Relaxed structures from a DFT study of Co at the coincidence interface of Ir(111) with N-terminated TiN(111)

They can include metastable forms and reference structures, such as a clean host or a free molecule. Learned potentials proposed many of the starting structures, and made any amorphous part.

A slab (Ir92N52Ti39), relaxed in r2SCAN with the first 42 atoms held:
183
Lattice="10.8748 0 0 -5.4374 9.4178 0 0 0 32.82" pbc="T T F"
Ti 7.55 0.943 12.436
Ti 2.505 2.425 12.401
Ti 5.468 3.04 12.425
Ti 3.389 5.272 12.439
Ti 1.255 7.512 12.445
Ti 4.16 8.182 12.442
Ti -3.866 8.955 12.449
Ti 4.538 0.226 12.466
Ti -0.409 1.743 12.467
Ti 8.428 3.881 12.514
Ti 0.479 4.67 12.451
Ti 6.262 5.952 12.511
Ti -1.74 6.808 12.533
N 2.852 0.74 13.329
N 0.884 2.955 13.33
N 3.794 3.553 13.323
N 10.813 0.065 13.393
N 5.825 1.366 13.387
N 6.695 4.219 13.409
N -1.159 5.136 13.415
N 1.765 5.807 13.392
N 4.616 6.474 13.441
N -3.465 7.292 13.416
N -0.461 7.974 13.44
N 8.801 2.199 13.454
N 2.506 8.688 13.609
Ir -0.15 0.739 15.307
Ir 2.589 0.84 15.314
Ir 7.947 0.832 15.347
Ir 5.299 0.952 15.302
Ir -1.645 3.09 15.284
Ir 1.109 3.146 15.314
Ir 3.842 3.274 15.309
Ir 6.533 3.367 15.304
Ir -0.319 5.431 15.304
Ir 2.393 5.567 15.305
Ir 5.172 5.687 15.282
Ir -4.112 7.881 15.309
Ir -1.415 7.909 15.284
Ir 1.184 7.924 15.351
Ir 3.858 7.929 15.352
Ir -2.922 5.562 15.463
N 2.925 0.716 6.504
N 5.857 1.442 6.51
N 8.781 2.174 6.516
N 0.832 2.898 6.505
N 3.768 3.619 6.501
N 6.696 4.344 6.517
N -1.258 5.071 6.52
N 1.671 5.795 6.511
N 4.605 6.517 6.515
N -3.347 7.238 6.519
N -0.422 7.961 6.518
N 2.509 8.69 6.512
N 5.435 9.413 6.512
Ti 1.253 1.207 7.239
Ti 4.18 1.926 7.235
Ti 2.093 4.101 7.236
Ti 5.021 4.828 7.25
Ti 9.198 0.482 7.252
Ti 7.104 2.654 7.256
Ti -0.841 3.379 7.256
Ti -2.928 5.551 7.268
Ti 0.001 6.269 7.261
Ti 2.932 7 7.25
Ti 5.859 7.729 7.259
Ti -2.091 8.445 7.257
Ti 0.835 9.168 7.252
N 4.594 0.233 8.787
N 7.529 0.962 8.792
N -0.42 1.693 8.787
N 2.508 2.411 8.778
N 5.444 3.137 8.788
N 8.366 3.868 8.808
N 0.41 4.591 8.794
N 3.35 5.306 8.783
N 6.28 6.03 8.807
N -1.681 6.755 8.812
N 1.252 7.483 8.794
N 4.182 8.206 8.792
N -3.766 8.924 8.794
Ti 10.839 0.027 9.909
Ti 2.92 0.706 9.875
Ti 5.849 1.399 9.903
Ti 8.75 2.167 9.926
Ti 0.82 2.911 9.877
Ti 3.782 3.62 9.865
Ti 6.695 4.334 9.919
Ti -1.252 5.077 9.928
Ti 1.712 5.805 9.905
Ti 4.616 6.544 9.922
Ti -3.356 7.245 9.925
Ti -0.4 7.939 9.932
Ti 2.511 8.686 9.915
N 9.194 0.48 11.139
N 1.239 1.211 11.084
N 4.182 1.914 11.078
N 7.116 2.635 11.124
N -0.839 3.385 11.118
N 2.102 4.108 11.08
N 5.027 4.821 11.109
N 0.013 6.287 11.13
N 2.932 7.006 11.136
N 5.837 7.729 11.127
N -2.101 8.445 11.12
N 0.84 9.166 11.138
N -2.929 5.551 11.16
Ir 1.197 0.067 17.5
Ir 3.901 0.079 17.512
Ir 6.58 0.076 17.542
Ir 9.333 0.059 17.534
Ir -0.203 2.394 17.503
Ir 2.516 2.421 17.494
Ir 7.919 2.417 17.505
Ir 5.213 2.456 17.501
Ir -1.569 4.727 17.539
Ir 1.135 4.744 17.502
Ir 3.849 4.79 17.506
Ir 6.55 4.807 17.535
Ir -0.175 7.112 17.508
Ir 2.507 7.115 17.53
Ir 5.239 7.161 17.497
Ir -2.875 7.148 17.55
Ir 1.156 1.634 19.724
Ir 3.87 1.644 19.74
Ir 6.591 1.647 19.71
Ir 9.308 1.633 19.713
Ir -0.213 3.988 19.726
Ir 2.509 3.987 19.733
Ir 5.235 3.998 19.74
Ir 7.948 3.993 19.733
Ir 1.155 6.338 19.732
Ir 6.594 6.348 19.737
Ir 3.873 6.351 19.73
Ir -2.925 8.687 19.743
Ir -0.2 8.702 19.75
Ir 2.518 8.7 19.713
Ir 5.243 8.698 19.716
Ir -1.575 6.344 19.751
Ir -0.21 0.853 21.943
Ir 7.954 0.852 21.945
Ir -1.571 3.204 21.948
Ir 1.162 3.205 21.95
Ir 6.582 3.211 21.943
Ir 3.878 7.911 21.942
Ir 2.513 0.838 21.966
Ir 5.241 0.851 21.953
Ir 3.874 3.2 21.964
Ir -2.923 5.58 21.992
Ir -0.219 5.562 21.966
Ir 2.514 5.57 21.959
Ir 5.254 5.575 21.971
Ir -4.266 7.912 21.98
Ir -1.574 7.905 21.998
Ir 1.164 7.92 21.958
Ir 3.877 0.043 24.136
Ir 1.136 0.059 24.136
Ir 6.609 0.078 24.14
Ir 9.31 0.073 24.15
Ir -1.585 4.769 24.139
Ir 1.174 4.789 24.143
Ir -0.219 7.143 24.133
Ir -0.233 2.409 24.179
Ir 2.535 2.429 24.155
Ir 7.95 2.421 24.153
Ir 5.234 2.476 24.186
Ir 3.884 4.783 24.186
Ir 6.564 4.788 24.183
Ir 2.561 7.106 24.181
Ir 5.231 7.106 24.177
Ir 6.765 6.45 26.132
Ir -1.567 6.367 26.225
Ir -2.906 8.69 26.229
Ir 1.19 1.597 26.285
Ir 3.865 1.616 26.29
Ir 6.624 1.663 26.271
Ir 2.388 3.92 26.281
Ir -0.225 4.046 26.283
Ir 7.929 3.979 26.256
Ir 1.132 6.351 26.287
Ir -0.188 8.708 26.294
Ir 2.554 8.715 26.27
Ir 5.212 8.689 26.256

A slab (CoIr92N52Ti39, net moment 2.4 μB), relaxed in r2SCAN with the first 42 atoms held:
184
Lattice="10.8748 0 0 -5.4374 9.4178 0 0 0 32.82" pbc="T T F"
Ti 7.55 0.943 12.436
Ti 2.505 2.425 12.401
Ti 5.468 3.04 12.425
Ti 3.389 5.272 12.439
Ti 1.255 7.512 12.445
Ti 4.16 8.182 12.442
Ti -3.866 8.955 12.449
Ti 4.538 0.226 12.466
Ti -0.409 1.743 12.467
Ti 8.428 3.881 12.514
Ti 0.479 4.67 12.451
Ti 6.262 5.952 12.511
Ti -1.74 6.808 12.533
N 2.851 0.74 13.329
N 0.884 2.955 13.33
N 3.794 3.553 13.324
N 10.812 0.065 13.394
N 5.825 1.366 13.387
N 6.695 4.219 13.409
N -1.159 5.136 13.415
N 1.765 5.807 13.392
N 4.616 6.474 13.442
N -3.465 7.292 13.416
N -0.461 7.974 13.44
N 8.801 2.199 13.454
N 2.506 8.688 13.609
Ir -0.15 0.739 15.307
Ir 2.589 0.84 15.314
Ir 7.947 0.832 15.347
Ir 5.299 0.951 15.302
Ir -1.645 3.09 15.284
Ir 1.109 3.146 15.314
Ir 3.842 3.274 15.309
Ir 6.533 3.368 15.304
Ir -0.319 5.431 15.304
Ir 2.393 5.567 15.305
Ir 5.172 5.687 15.282
Ir -4.112 7.881 15.308
Ir -1.414 7.909 15.284
Ir 1.184 7.924 15.351
Ir 3.858 7.929 15.352
Ir -2.922 5.562 15.462
N 2.925 0.716 6.505
N 5.857 1.442 6.51
N 8.78 2.173 6.517
N 0.831 2.898 6.505
N 3.767 3.619 6.501
N 6.696 4.344 6.517
N -1.258 5.071 6.52
N 1.671 5.795 6.511
N 4.605 6.518 6.515
N -3.348 7.238 6.519
N -0.422 7.961 6.518
N 2.508 8.69 6.512
N 5.434 9.413 6.512
Ti 1.253 1.207 7.24
Ti 4.18 1.926 7.236
Ti 2.093 4.101 7.236
Ti 9.198 0.482 7.253
Ti 7.104 2.654 7.257
Ti -0.842 3.379 7.257
Ti 5.021 4.828 7.25
Ti -2.929 5.551 7.269
Ti 0 6.269 7.262
Ti 2.931 7 7.251
Ti 5.859 7.729 7.26
Ti -2.091 8.445 7.257
Ti 0.834 9.168 7.252
N 4.594 0.233 8.787
N 7.529 0.961 8.793
N -0.42 1.693 8.787
N 2.508 2.411 8.778
N 5.444 3.137 8.788
N 8.366 3.869 8.808
N 0.41 4.591 8.793
N 3.35 5.306 8.783
N 6.28 6.03 8.807
N -1.681 6.755 8.812
N 1.252 7.483 8.794
N 4.181 8.206 8.792
N -3.767 8.923 8.794
Ti 10.839 0.026 9.909
Ti 2.92 0.706 9.875
Ti 5.849 1.399 9.902
Ti 8.751 2.166 9.927
Ti 0.819 2.911 9.877
Ti 3.782 3.62 9.865
Ti 6.696 4.333 9.918
Ti -1.253 5.076 9.928
Ti 1.712 5.804 9.905
Ti 4.617 6.543 9.923
Ti -3.356 7.244 9.927
Ti -0.401 7.938 9.931
Ti 2.511 8.684 9.914
N 9.194 0.479 11.139
N 1.239 1.21 11.084
N 4.181 1.914 11.078
N 7.115 2.634 11.124
N -0.839 3.385 11.119
N 2.101 4.109 11.08
N 5.026 4.822 11.109
N 0.013 6.288 11.13
N 2.932 7.007 11.136
N 5.836 7.729 11.127
N -2.101 8.445 11.12
N 0.84 9.166 11.139
N -2.929 5.551 11.16
Ir 1.195 0.066 17.5
Ir 3.901 0.08 17.52
Ir 6.589 0.081 17.526
Ir 9.327 0.063 17.526
Ir -0.2 2.393 17.51
Ir 2.517 2.421 17.494
Ir 7.917 2.408 17.503
Ir 5.212 2.457 17.5
Ir -1.571 4.733 17.547
Ir 1.137 4.746 17.504
Ir 3.849 4.79 17.508
Ir 6.551 4.807 17.537
Ir -0.173 7.114 17.512
Ir 2.508 7.117 17.531
Ir -2.876 7.15 17.543
Ir 5.238 7.162 17.5
Ir 1.157 1.637 19.723
Ir 3.873 1.642 19.746
Ir 6.592 1.646 19.712
Ir 9.309 1.633 19.72
Ir -0.21 3.986 19.726
Ir 2.511 3.985 19.735
Ir 5.234 3.995 19.743
Ir 7.947 3.988 19.73
Ir -1.567 6.342 19.743
Ir 1.158 6.339 19.733
Ir 6.59 6.347 19.731
Ir 3.872 6.351 19.733
Ir -2.918 8.694 19.742
Ir -0.192 8.71 19.745
Ir 2.516 8.7 19.72
Ir 5.24 8.701 19.713
Ir -0.21 0.853 21.948
Ir -4.267 7.926 21.949
Ir 5.235 0.848 21.974
Ir 2.516 0.855 21.973
Ir 7.954 0.852 21.953
Ir -1.57 3.204 21.954
Ir 1.163 3.204 21.952
Ir 3.874 3.189 21.973
Ir 6.581 3.211 21.951
Ir -0.199 5.549 21.961
Ir -2.92 5.563 21.96
Ir 2.515 5.568 21.964
Ir 5.236 5.563 21.968
Ir -1.562 7.915 21.979
Ir 1.156 7.925 21.966
Ir 3.878 7.909 21.951
Ir 1.136 0.066 24.144
Co 3.891 0.062 24.142
Ir -1.58 4.758 24.145
Ir 1.175 4.78 24.142
Ir -2.915 7.148 24.135
Ir -0.195 7.148 24.138
Ir 6.596 0.078 24.157
Ir 9.311 0.071 24.171
Ir -0.238 2.404 24.18
Ir 2.533 2.42 24.15
Ir 7.951 2.42 24.169
Ir 5.227 2.456 24.195
Ir 3.881 4.778 24.198
Ir 6.54 4.77 24.194
Ir 2.549 7.106 24.189
Ir 5.209 7.093 24.188
Ir 1.181 1.6 26.285
Ir 3.85 1.582 26.255
Ir 6.62 1.664 26.275
Ir 2.388 3.917 26.283
Ir -0.228 4.025 26.292
Ir 7.928 3.957 26.283
Ir 1.112 6.342 26.295
Ir -1.55 6.35 26.311
Ir 6.707 6.418 26.282
Ir -2.886 8.72 26.281
Ir -0.196 8.73 26.288
Ir 2.547 8.698 26.279
Ir 5.198 8.695 26.282

A slab (Ir92N52Ti39), relaxed in r2SCAN with the first 42 atoms held:
183
Lattice="10.8748 0 0 -5.4374 9.4178 0 0 0 32.82" pbc="T T F"
Ti 7.55 0.943 12.436
Ti 2.505 2.425 12.401
Ti 5.468 3.04 12.425
Ti 3.389 5.272 12.439
Ti 1.255 7.512 12.445
Ti 4.16 8.182 12.442
Ti -3.866 8.955 12.449
Ti 4.538 0.226 12.466
Ti -0.409 1.743 12.467
Ti 8.428 3.881 12.514
Ti 0.479 4.67 12.451
Ti 6.262 5.952 12.511
Ti -1.74 6.808 12.533
N 2.852 0.74 13.329
N 0.884 2.955 13.33
N 3.794 3.553 13.323
N 10.813 0.065 13.393
N 5.825 1.366 13.387
N 6.695 4.219 13.409
N -1.159 5.136 13.415
N 1.765 5.807 13.392
N 4.616 6.474 13.441
N -3.465 7.292 13.416
N -0.461 7.974 13.44
N 8.801 2.199 13.454
N 2.506 8.688 13.609
Ir -0.15 0.739 15.307
Ir 2.589 0.84 15.314
Ir 7.947 0.832 15.347
Ir 5.299 0.952 15.302
Ir -1.645 3.09 15.284
Ir 1.109 3.146 15.314
Ir 3.842 3.274 15.309
Ir 6.533 3.367 15.304
Ir -0.319 5.431 15.304
Ir 2.393 5.567 15.305
Ir 5.172 5.687 15.282
Ir -4.112 7.881 15.309
Ir -1.415 7.909 15.284
Ir 1.184 7.924 15.351
Ir 3.858 7.929 15.352
Ir -2.922 5.562 15.463
N 2.925 0.716 6.504
N 5.857 1.443 6.51
N 8.78 2.174 6.516
N 0.831 2.898 6.504
N 3.767 3.619 6.501
N 6.696 4.344 6.517
N -1.258 5.071 6.519
N 1.671 5.795 6.51
N 4.605 6.518 6.514
N -3.348 7.238 6.519
N -0.422 7.961 6.517
N 2.509 8.69 6.512
N 5.434 9.414 6.512
Ti 1.253 1.207 7.239
Ti 4.18 1.926 7.234
Ti 2.092 4.101 7.235
Ti 5.021 4.828 7.249
Ti 9.198 0.483 7.252
Ti 7.104 2.654 7.256
Ti -0.842 3.379 7.256
Ti -2.929 5.551 7.268
Ti 0.001 6.27 7.261
Ti 2.931 7 7.25
Ti 5.859 7.729 7.259
Ti -2.092 8.445 7.256
Ti 0.834 9.168 7.251
N 4.594 0.233 8.787
N 7.529 0.962 8.792
N -0.42 1.693 8.787
N 2.508 2.411 8.778
N 5.444 3.137 8.788
N 8.366 3.869 8.808
N 0.41 4.591 8.793
N 3.35 5.306 8.783
N 6.28 6.03 8.807
N -1.681 6.755 8.812
N 1.252 7.483 8.794
N 4.181 8.206 8.792
N -3.767 8.924 8.794
Ti 10.838 0.026 9.908
Ti 2.919 0.706 9.874
Ti 5.848 1.399 9.902
Ti 8.749 2.166 9.927
Ti 0.819 2.911 9.877
Ti 3.782 3.62 9.865
Ti 6.695 4.334 9.919
Ti -1.253 5.077 9.928
Ti 1.712 5.805 9.905
Ti 4.616 6.543 9.922
Ti -3.357 7.245 9.927
Ti -0.402 7.939 9.931
Ti 2.511 8.685 9.914
N 9.194 0.479 11.139
N 1.239 1.211 11.084
N 4.182 1.914 11.078
N 7.115 2.635 11.124
N -0.84 3.385 11.119
N 2.101 4.108 11.08
N 5.027 4.822 11.109
N 0.013 6.288 11.13
N 2.932 7.006 11.136
N 5.836 7.729 11.127
N -2.101 8.445 11.12
N 0.84 9.166 11.138
N -2.929 5.551 11.16
Ir 1.197 0.065 17.499
Ir 3.903 0.079 17.52
Ir 6.59 0.08 17.525
Ir 9.328 0.062 17.524
Ir -0.196 2.391 17.514
Ir 2.518 2.42 17.492
Ir 7.914 2.406 17.508
Ir 5.213 2.455 17.499
Ir 1.139 4.746 17.503
Ir 3.85 4.789 17.507
Ir 6.552 4.807 17.536
Ir -2.874 7.149 17.542
Ir -0.172 7.114 17.51
Ir 2.509 7.116 17.53
Ir 5.239 7.161 17.499
Ir -1.57 4.739 17.552
Ir 1.163 1.632 19.728
Ir 3.875 1.637 19.745
Ir 6.589 1.641 19.719
Ir 9.31 1.631 19.715
Ir -0.209 3.984 19.721
Ir 2.513 3.982 19.733
Ir 5.235 3.992 19.741
Ir 7.949 3.985 19.726
Ir -1.565 6.347 19.75
Ir 1.159 6.338 19.732
Ir 3.874 6.349 19.733
Ir 6.592 6.346 19.73
Ir -2.915 8.694 19.74
Ir -0.193 8.71 19.744
Ir 2.517 8.698 19.719
Ir 5.242 8.698 19.712
Ir -0.207 0.85 21.942
Ir 7.958 0.85 21.949
Ir -1.568 3.201 21.948
Ir 1.163 3.203 21.945
Ir 6.584 3.208 21.947
Ir -4.252 7.929 21.948
Ir 3.882 7.907 21.947
Ir 2.526 0.849 21.99
Ir 5.23 0.84 21.993
Ir 3.878 3.174 21.972
Ir -0.197 5.546 21.957
Ir -2.917 5.559 21.955
Ir 2.518 5.565 21.959
Ir 5.239 5.56 21.964
Ir -1.557 7.923 21.996
Ir 1.148 7.928 21.967
Ir 1.141 0.06 24.136
Ir 2.534 2.416 24.136
Ir -1.577 4.751 24.132
Ir 1.177 4.775 24.137
Ir -2.903 7.154 24.125
Ir -0.195 7.152 24.133
Ir 6.595 0.072 24.152
Ir 9.315 0.066 24.168
Ir -0.237 2.401 24.166
Ir 5.228 2.444 24.193
Ir 7.955 2.418 24.155
Ir 3.884 4.775 24.194
Ir 6.542 4.765 24.191
Ir 2.554 7.101 24.184
Ir 5.215 7.087 24.184
Ir 3.863 1.55 26.174
Ir -2.854 8.723 26.206
Ir -0.207 8.729 26.232
Ir 1.202 1.59 26.264
Ir 6.623 1.653 26.257
Ir 2.394 3.909 26.275
Ir -0.227 4.016 26.283
Ir 7.94 3.951 26.276
Ir 1.116 6.338 26.288
Ir -1.546 6.358 26.29
Ir 6.713 6.415 26.27
Ir 2.546 8.687 26.272
Ir 5.213 8.691 26.276

A slab (CoIr92N52Ti39, net moment 2.9 μB), relaxed in r2SCAN with the first 42 atoms held:
184
Lattice="10.8748 0 0 -5.4374 9.4178 0 0 0 32.82" pbc="T T F"
Ti 7.55 0.943 12.436
Ti 2.505 2.425 12.401
Ti 5.468 3.04 12.425
Ti 3.389 5.272 12.439
Ti 1.255 7.512 12.445
Ti 4.16 8.182 12.442
Ti -3.866 8.955 12.449
Ti 4.538 0.226 12.466
Ti -0.409 1.743 12.467
Ti 8.428 3.881 12.514
Ti 0.479 4.67 12.451
Ti 6.262 5.952 12.511
Ti -1.74 6.808 12.533
N 2.851 0.74 13.329
N 0.884 2.955 13.33
N 3.794 3.553 13.324
N 10.812 0.065 13.394
N 5.825 1.366 13.387
N 6.695 4.219 13.409
N -1.159 5.136 13.415
N 1.765 5.807 13.392
N 4.616 6.474 13.442
N -3.465 7.292 13.416
N -0.461 7.974 13.44
N 8.801 2.199 13.454
N 2.506 8.688 13.609
Ir -0.15 0.739 15.307
Ir 2.589 0.84 15.314
Ir 7.947 0.832 15.347
Ir 5.299 0.951 15.302
Ir -1.645 3.09 15.284
Ir 1.109 3.146 15.314
Ir 3.842 3.274 15.309
Ir 6.533 3.368 15.304
Ir -0.319 5.431 15.304
Ir 2.393 5.567 15.305
Ir 5.172 5.687 15.282
Ir -4.112 7.881 15.308
Ir -1.414 7.909 15.284
Ir 1.184 7.924 15.351
Ir 3.858 7.929 15.352
Ir -2.922 5.562 15.462
N 2.925 0.716 6.504
N 5.857 1.442 6.51
N 8.78 2.174 6.516
N 0.832 2.898 6.504
N 3.768 3.619 6.501
N 6.696 4.344 6.517
N -1.258 5.071 6.519
N 1.671 5.795 6.51
N 4.605 6.518 6.515
N -3.348 7.238 6.519
N -0.422 7.961 6.518
N 2.509 8.69 6.512
N 5.434 9.414 6.512
Ti 1.253 1.207 7.239
Ti 4.18 1.926 7.235
Ti 2.093 4.101 7.236
Ti 5.021 4.828 7.25
Ti 9.198 0.482 7.252
Ti 7.104 2.654 7.256
Ti -0.841 3.379 7.256
Ti -2.929 5.551 7.268
Ti 0.001 6.269 7.261
Ti 2.931 7 7.251
Ti 5.859 7.729 7.259
Ti -2.091 8.445 7.257
Ti 0.834 9.167 7.252
N 4.594 0.233 8.787
N 7.529 0.962 8.792
N -0.42 1.693 8.787
N 2.508 2.411 8.777
N 5.444 3.137 8.788
N 8.366 3.869 8.808
N 0.41 4.591 8.793
N 3.35 5.306 8.782
N 6.28 6.03 8.807
N -1.682 6.755 8.812
N 1.252 7.484 8.794
N 4.181 8.206 8.792
N -3.767 8.923 8.794
Ti 10.839 0.027 9.909
Ti 2.921 0.706 9.875
Ti 5.849 1.398 9.902
Ti 8.75 2.166 9.926
Ti 0.82 2.91 9.877
Ti 3.782 3.62 9.865
Ti 6.696 4.332 9.918
Ti -1.252 5.076 9.928
Ti 1.713 5.804 9.905
Ti 4.617 6.544 9.923
Ti -3.356 7.245 9.925
Ti -0.4 7.938 9.931
Ti 2.511 8.684 9.914
N 9.194 0.479 11.139
N 1.239 1.211 11.084
N 4.181 1.914 11.078
N 7.115 2.635 11.124
N -0.839 3.385 11.118
N 2.102 4.109 11.08
N 5.027 4.821 11.108
N 0.012 6.287 11.13
N 2.932 7.006 11.136
N 5.836 7.729 11.127
N -2.102 8.445 11.119
N 0.84 9.166 11.138
N -2.93 5.551 11.16
Ir 1.195 0.066 17.5
Ir 3.901 0.079 17.515
Ir 6.59 0.082 17.528
Ir 9.327 0.065 17.526
Ir -0.204 2.394 17.502
Ir 2.516 2.421 17.498
Ir 7.919 2.409 17.498
Ir 5.213 2.455 17.5
Ir -1.567 4.728 17.547
Ir 1.135 4.746 17.502
Ir 3.848 4.79 17.506
Ir 6.551 4.803 17.544
Ir -0.174 7.114 17.513
Ir 2.507 7.117 17.531
Ir 5.238 7.163 17.5
Ir -2.877 7.152 17.553
Ir 1.159 1.639 19.727
Ir 3.87 1.649 19.744
Ir 6.59 1.646 19.716
Ir 9.31 1.633 19.721
Ir -0.209 3.986 19.725
Ir 2.51 3.984 19.739
Ir 5.233 3.997 19.739
Ir 7.949 3.989 19.73
Ir -1.567 6.343 19.746
Ir 1.16 6.337 19.734
Ir 3.872 6.35 19.732
Ir 6.59 6.346 19.73
Ir -2.919 8.696 19.739
Ir -0.189 8.709 19.742
Ir 2.519 8.699 19.721
Ir 5.24 8.702 19.713
Ir -4.275 7.921 21.945
Ir -0.2 0.858 21.95
Ir 2.513 0.862 21.972
Ir 5.233 0.859 21.962
Ir 7.956 0.852 21.951
Ir -1.57 3.203 21.953
Ir 1.164 3.202 21.968
Ir 3.87 3.2 21.984
Ir 6.579 3.212 21.951
Ir -0.2 5.549 21.959
Ir -2.923 5.559 21.96
Ir 2.517 5.558 21.969
Ir 5.237 5.563 21.968
Ir -1.562 7.91 21.974
Ir 1.165 7.918 21.962
Ir 3.88 7.909 21.952
Ir 1.142 0.077 24.142
Ir 3.884 0.074 24.145
Co 2.534 2.418 24.142
Ir -1.58 4.756 24.144
Ir 1.181 4.769 24.141
Ir -2.926 7.128 24.131
Ir -0.188 7.138 24.138
Ir 6.606 0.079 24.158
Ir 9.317 0.073 24.173
Ir -0.231 2.406 24.187
Ir 7.952 2.417 24.178
Ir 5.217 2.46 24.186
Ir 3.877 4.771 24.198
Ir 6.535 4.768 24.192
Ir 2.553 7.104 24.192
Ir 5.201 7.086 24.191
Ir 2.413 3.9 26.235
Ir 1.193 1.62 26.25
Ir 3.831 1.621 26.263
Ir 6.616 1.669 26.28
Ir -0.206 4.029 26.282
Ir 7.926 3.965 26.283
Ir -1.544 6.342 26.317
Ir 1.118 6.343 26.294
Ir 6.714 6.416 26.287
Ir -2.916 8.721 26.312
Ir -0.177 8.722 26.322
Ir 2.55 8.708 26.278
Ir 5.198 8.685 26.279

A slab (Ir92N52Ti39), relaxed in r2SCAN with the first 42 atoms held:
183
Lattice="10.8748 0 0 -5.4374 9.4178 0 0 0 32.82" pbc="T T F"
Ti 7.55 0.943 12.436
Ti 2.505 2.425 12.401
Ti 5.468 3.04 12.425
Ti 3.389 5.272 12.439
Ti 1.255 7.512 12.445
Ti 4.16 8.182 12.442
Ti -3.866 8.955 12.449
Ti 4.538 0.226 12.466
Ti -0.409 1.743 12.467
Ti 8.428 3.881 12.514
Ti 0.479 4.67 12.451
Ti 6.262 5.952 12.511
Ti -1.74 6.808 12.533
N 2.852 0.74 13.329
N 0.884 2.955 13.33
N 3.794 3.553 13.323
N 10.813 0.065 13.393
N 5.825 1.366 13.387
N 6.695 4.219 13.409
N -1.159 5.136 13.415
N 1.765 5.807 13.392
N 4.616 6.474 13.441
N -3.465 7.292 13.416
N -0.461 7.974 13.44
N 8.801 2.199 13.454
N 2.506 8.688 13.609
Ir -0.15 0.739 15.307
Ir 2.589 0.84 15.314
Ir 7.947 0.832 15.347
Ir 5.299 0.952 15.302
Ir -1.645 3.09 15.284
Ir 1.109 3.146 15.314
Ir 3.842 3.274 15.309
Ir 6.533 3.367 15.304
Ir -0.319 5.431 15.304
Ir 2.393 5.567 15.305
Ir 5.172 5.687 15.282
Ir -4.112 7.881 15.309
Ir -1.415 7.909 15.284
Ir 1.184 7.924 15.351
Ir 3.858 7.929 15.352
Ir -2.922 5.562 15.463
N 2.926 0.715 6.505
N 5.859 1.442 6.51
N 8.782 2.173 6.517
N 0.833 2.897 6.505
N 3.769 3.619 6.501
N 6.697 4.344 6.517
N -1.257 5.071 6.52
N 1.673 5.795 6.511
N 4.606 6.517 6.515
N -3.346 7.237 6.52
N -0.42 7.96 6.518
N 2.51 8.689 6.512
N 5.436 9.413 6.512
Ti 1.255 1.207 7.239
Ti 4.181 1.926 7.235
Ti 2.094 4.101 7.236
Ti 9.2 0.482 7.252
Ti 7.105 2.653 7.257
Ti -0.84 3.379 7.256
Ti 5.022 4.828 7.25
Ti -2.927 5.551 7.268
Ti 0.002 6.269 7.261
Ti 2.933 6.999 7.251
Ti 5.861 7.728 7.259
Ti -2.09 8.445 7.257
Ti 0.836 9.167 7.252
N 4.595 0.233 8.787
N 7.53 0.962 8.793
N -0.419 1.693 8.787
N 2.509 2.411 8.779
N 5.445 3.137 8.789
N 8.367 3.868 8.809
N 0.41 4.59 8.794
N 3.35 5.306 8.783
N 6.281 6.03 8.808
N -1.681 6.755 8.812
N 1.252 7.483 8.794
N 4.182 8.206 8.793
N -3.766 8.923 8.795
Ti 10.839 0.027 9.909
Ti 2.92 0.705 9.874
Ti 5.848 1.398 9.903
Ti 8.749 2.166 9.927
Ti 0.819 2.911 9.878
Ti 3.782 3.62 9.864
Ti 6.695 4.333 9.918
Ti -1.252 5.076 9.928
Ti 1.713 5.805 9.906
Ti 4.617 6.545 9.923
Ti -3.356 7.245 9.926
Ti -0.4 7.938 9.932
Ti 2.511 8.685 9.914
N 9.194 0.479 11.139
N 1.24 1.211 11.084
N 4.182 1.914 11.078
N 7.116 2.635 11.124
N -0.839 3.385 11.119
N 2.102 4.108 11.08
N 5.027 4.821 11.108
N 0.013 6.287 11.13
N 2.932 7.006 11.136
N 5.837 7.729 11.127
N -2.101 8.445 11.119
N 0.84 9.166 11.139
N -2.93 5.551 11.159
Ir 1.194 0.066 17.498
Ir 3.899 0.078 17.514
Ir 6.588 0.082 17.527
Ir 9.325 0.065 17.524
Ir -0.206 2.393 17.5
Ir 2.514 2.421 17.499
Ir 7.917 2.409 17.496
Ir 5.211 2.454 17.499
Ir 1.132 4.746 17.501
Ir 3.846 4.79 17.505
Ir 6.545 4.798 17.549
Ir -0.176 7.114 17.512
Ir 2.505 7.117 17.53
Ir 5.237 7.163 17.499
Ir -1.564 4.726 17.551
Ir -2.881 7.156 17.558
Ir 1.157 1.641 19.726
Ir 6.585 1.646 19.714
Ir 9.308 1.633 19.719
Ir 3.863 1.651 19.745
Ir -0.207 3.983 19.731
Ir 2.505 3.98 19.739
Ir 5.222 3.993 19.747
Ir 7.946 3.989 19.724
Ir -1.571 6.343 19.739
Ir 1.158 6.336 19.733
Ir 3.869 6.349 19.729
Ir 6.587 6.345 19.725
Ir -2.922 8.704 19.746
Ir -0.193 8.71 19.74
Ir 2.516 8.699 19.72
Ir 5.237 8.702 19.712
Ir -0.193 0.863 21.95
Ir 7.953 0.851 21.946
Ir -1.574 3.203 21.946
Ir 6.576 3.212 21.943
Ir -0.209 5.552 21.95
Ir -4.278 7.918 21.939
Ir 3.877 7.909 21.948
Ir 2.508 0.875 21.995
Ir 5.217 0.868 21.965
Ir 1.168 3.199 21.988
Ir 3.854 3.196 22.013
Ir 2.515 5.547 21.968
Ir -2.929 5.557 21.954
Ir 5.235 5.563 21.959
Ir -1.567 7.91 21.967
Ir 1.161 7.918 21.957
Ir 1.141 0.078 24.131
Ir 3.873 0.078 24.139
Ir -1.589 4.753 24.131
Ir 1.168 4.768 24.125
Ir -2.932 7.121 24.118
Ir -0.194 7.139 24.13
Ir 6.602 0.08 24.155
Ir 9.314 0.071 24.169
Ir -0.229 2.404 24.186
Ir 7.948 2.414 24.175
Ir 5.212 2.452 24.169
Ir 3.87 4.761 24.201
Ir 6.524 4.764 24.184
Ir 2.546 7.106 24.188
Ir 5.191 7.079 24.188
Ir 2.436 3.871 26.127
Ir 1.213 1.633 26.173
Ir 3.821 1.628 26.195
Ir 6.608 1.672 26.271
Ir -0.187 4.029 26.259
Ir 7.917 3.971 26.273
Ir -1.545 6.335 26.306
Ir 1.116 6.346 26.285
Ir 6.715 6.418 26.279
Ir -2.923 8.733 26.289
Ir -0.187 8.722 26.314
Ir 2.543 8.707 26.27
Ir 5.2 8.679 26.271
